Relaxed structures: Fm-3m Pd(100) on Pm-3m TmMg(100)

9 cells of Pd(100) on 5 of TmMg(100), with [01-1] along [012]; the film is strained by +1.1% and +1.1% in the plane and −1.6% along its normal. The learned potential PET-MAD placed the film on the substrate, for up to three pairs of terminations. DFT then relaxed up to 6 Å on each side of the interface, with the rest of the substrate held and the rest of the film rigid, and the same atoms of each slab alone.

The interface (Mg20Pd54Tm20), relaxed in r2SCAN+rVV10:
94
Lattice="3.7361 7.4722 0 -7.4722 3.7361 0 0 0 38.4" pbc="T T F"
Mg -1.868 1.868 6.584
Mg -5.604 5.604 6.584
Mg -1.868 5.604 6.584
Mg 1.868 5.604 6.584
Mg -1.868 9.341 6.584
Tm -0.002 0 8.58
Tm -3.738 3.736 8.58
Tm -0.002 3.737 8.58
Tm -3.738 7.473 8.58
Tm -0.002 7.473 8.58
Mg -1.867 1.868 10.528
Mg -5.603 5.604 10.528
Mg -1.867 5.604 10.528
Mg 1.87 5.604 10.528
Mg -1.867 9.34 10.528
Tm 0 0 12.438
Tm -3.736 3.736 12.438
Tm 0 3.736 12.438
Tm -3.736 7.472 12.438
Tm 0 7.472 12.438
Mg -1.868 1.868 14.307
Mg -5.604 5.604 14.307
Mg -1.868 5.604 14.307
Mg 1.868 5.604 14.307
Mg -1.868 9.34 14.307
Tm -3.737 7.471 16.059
Tm -3.763 3.722 16.157
Tm -7.446 3.751 16.158
Tm -0.016 3.761 16.159
Tm 0.013 7.444 16.157
Mg -1.872 1.865 17.995
Mg 1.954 5.551 18.039
Mg -5.551 5.691 18.047
Mg -1.959 5.654 18.047
Mg -1.92 9.252 18.04
Tm -3.943 3.414 20.225
Tm -0.318 3.929 20.223
Tm -7.274 4.044 20.222
Tm 0.31 7.26 20.223
Tm -3.735 7.483 20.199
Pd 1.344 4.958 21.929
Pd -4.984 5.077 21.923
Pd -1.363 6.222 21.92
Pd -2.509 9.839 21.921
Pd 0.003 2.344 22.172
Pd -2.365 3.736 22.174
Pd 2.351 7.441 22.17
Pd -0.023 8.837 22.172
Pd -3.746 7.455 22.574
Pd -1.877 1.852 24.145
Pd -4.402 3.164 24.079
Pd -6.826 4.278 24.079
Pd -0.567 4.378 24.081
Pd 0.549 6.802 24.079
Pd -3.071 5.516 24.172
Pd -5.686 6.782 24.172
Pd -1.805 8.13 24.171
Pd -4.418 9.397 24.172
Pd -3.745 7.456 26.037
Pd -0.02 2.46 26.06
Pd -2.485 3.71 26.06
Pd -4.989 4.961 26.075
Pd 1.232 4.964 26.075
Pd -1.25 6.213 26.075
Pd 2.467 7.466 26.06
Pd 0.001 8.717 26.06
Pd -2.501 9.951 26.075
Pd -1.877 1.852 27.964
Pd -4.368 3.098 27.964
Pd -6.859 4.343 27.964
Pd -0.632 4.343 27.964
Pd -3.123 5.588 27.964
Pd -5.613 6.834 27.964
Pd 0.614 6.834 27.964
Pd -1.877 8.079 27.964
Pd -4.368 9.325 27.964
Pd -0.009 2.475 29.86
Pd -2.5 3.72 29.86
Pd -4.99 4.966 29.86
Pd 1.237 4.966 29.86
Pd -1.254 6.211 29.86
Pd -3.745 7.456 29.86
Pd 2.482 7.456 29.86
Pd -0.009 8.702 29.86
Pd -2.5 9.947 29.86
Pd -1.876 1.852 31.746
Pd -4.367 3.097 31.746
Pd -6.858 4.343 31.746
Pd -0.631 4.343 31.746
Pd -3.122 5.588 31.746
Pd -5.612 6.833 31.746
Pd 0.615 6.833 31.746
Pd -1.876 8.079 31.746
Pd -4.367 9.324 31.746

The strained slab of Fm-3m Pd(100) alone (Pd54), relaxed in r2SCAN+rVV10:
54
Lattice="3.7361 7.4722 0 -7.4722 3.7361 0 0 0 23.04" pbc="T T F"
Pd -0.012 2.473 6.778
Pd -2.503 3.719 6.778
Pd -4.992 4.964 6.778
Pd 1.232 4.965 6.778
Pd -1.26 6.21 6.779
Pd -3.749 7.457 6.779
Pd 2.478 7.455 6.778
Pd -0.013 8.7 6.778
Pd -2.504 9.947 6.779
Pd -1.881 1.85 8.676
Pd -4.371 3.096 8.677
Pd -6.862 4.341 8.676
Pd -0.637 4.341 8.676
Pd -3.127 5.587 8.676
Pd -5.618 6.832 8.676
Pd 0.608 6.832 8.676
Pd -1.882 8.078 8.677
Pd -4.374 9.323 8.677
Pd -0.014 2.472 10.571
Pd -2.505 3.718 10.571
Pd -4.995 4.964 10.571
Pd 1.23 4.964 10.572
Pd -1.261 6.209 10.571
Pd -3.751 7.455 10.571
Pd 2.476 7.455 10.571
Pd -0.015 8.7 10.571
Pd -2.506 9.946 10.571
Pd -1.883 1.85 12.47
Pd -4.374 3.095 12.47
Pd -6.864 4.341 12.47
Pd -0.638 4.341 12.47
Pd -3.128 5.586 12.47
Pd -5.619 6.832 12.47
Pd 0.608 6.831 12.47
Pd -1.883 8.077 12.47
Pd -4.374 9.322 12.47
Pd -0.015 2.473 14.366
Pd -2.505 3.718 14.366
Pd -4.996 4.963 14.366
Pd 1.231 4.963 14.366
Pd -1.26 6.209 14.366
Pd -3.751 7.454 14.366
Pd 2.476 7.454 14.366
Pd -0.015 8.7 14.366
Pd -2.505 9.945 14.366
Pd -1.882 1.85 16.252
Pd -4.373 3.095 16.252
Pd -6.863 4.34 16.252
Pd -0.636 4.34 16.252
Pd -3.127 5.586 16.252
Pd -5.618 6.831 16.252
Pd 0.609 6.831 16.252
Pd -1.882 8.076 16.252
Pd -4.373 9.322 16.252

The interface (Mg20Pd54Tm20), relaxed in r2SCAN+rVV10:
94
Lattice="3.7361 7.4722 0 -7.4722 3.7361 0 0 0 38.4" pbc="T T F"
Tm -0.003 0.002 7.092
Tm -3.739 3.739 7.092
Tm -0.003 3.739 7.092
Tm -3.739 7.475 7.092
Tm -0.003 7.475 7.092
Mg -1.869 1.871 8.972
Mg -5.605 5.608 8.972
Mg -1.869 5.608 8.972
Mg 1.867 5.608 8.972
Mg -1.869 9.344 8.972
Tm -3.742 3.738 10.906
Tm -0.006 3.738 10.906
Tm -3.742 7.474 10.906
Tm -0.006 7.474 10.906
Tm 3.73 7.474 10.906
Mg -1.868 1.868 12.848
Mg -5.604 5.604 12.848
Mg -1.868 5.604 12.848
Mg 1.868 5.604 12.848
Mg -1.868 9.34 12.848
Tm 0 0 14.716
Tm -3.736 3.736 14.716
Tm 0 3.736 14.716
Tm -3.736 7.472 14.716
Tm 0 7.472 14.716
Mg -1.942 9.381 16.678
Mg -5.374 5.63 16.795
Mg -2.176 5.625 16.811
Mg 2.049 5.034 17.025
Mg -2.151 2.668 17.203
Tm -0.333 0.225 17.941
Tm 0.099 7.366 17.959
Tm -4.964 3.487 19.673
Tm -3.073 7.911 19.702
Tm 0.833 3.234 19.803
Mg -2.414 1.851 20.128
Mg -1.823 4.873 20.05
Mg 2.002 6.058 20.266
Pd -0.047 0.707 20.41
Pd -0.435 7.264 20.372
Pd -4.869 7.583 21.803
Pd -3.258 9.838 21.848
Pd -3.49 3.876 21.876
Pd 0.213 5.178 21.939
Pd -0.908 2.769 21.97
Pd -2.428 6.463 21.996
Pd 1.6 7.701 22.174
Mg -5.883 5.124 22.325
Mg -0.895 8.905 22.292
Pd 2.184 5.74 23.92
Pd -0.312 0.797 24.011
Pd -2.799 2.107 24.022
Pd -5.316 3.27 24.017
Pd 0.893 3.336 23.984
Pd -1.601 4.552 23.956
Pd -4.069 5.789 23.999
Pd -0.359 7.002 23.984
Pd -2.863 8.258 24.018
Pd -0.949 2.682 25.931
Pd -3.452 3.925 25.933
Pd -5.939 5.174 25.919
Pd 0.289 5.172 25.926
Pd -2.202 6.402 25.933
Pd 1.526 7.643 25.905
Pd -4.712 7.652 25.926
Pd -0.956 8.884 25.921
Pd -3.461 10.141 25.921
Pd -0.338 0.803 27.829
Pd -2.829 2.049 27.829
Pd -5.32 3.294 27.829
Pd 0.907 3.294 27.829
Pd -1.584 4.54 27.829
Pd -4.074 5.785 27.829
Pd 2.153 5.785 27.829
Pd -0.338 7.03 27.829
Pd -2.829 8.276 27.829
Pd -0.961 2.671 29.725
Pd -3.451 3.917 29.725
Pd -5.942 5.162 29.725
Pd 0.285 5.162 29.725
Pd -2.206 6.407 29.725
Pd -4.697 7.653 29.725
Pd 1.53 7.653 29.725
Pd -0.961 8.898 29.725
Pd -3.451 10.144 29.725
Pd -0.337 0.803 31.611
Pd -2.828 2.048 31.611
Pd -5.319 3.294 31.611
Pd 0.908 3.294 31.611
Pd -1.582 4.539 31.611
Pd -4.073 5.784 31.611
Pd 2.154 5.784 31.611
Pd -0.337 7.03 31.611
Pd -2.828 8.275 31.611
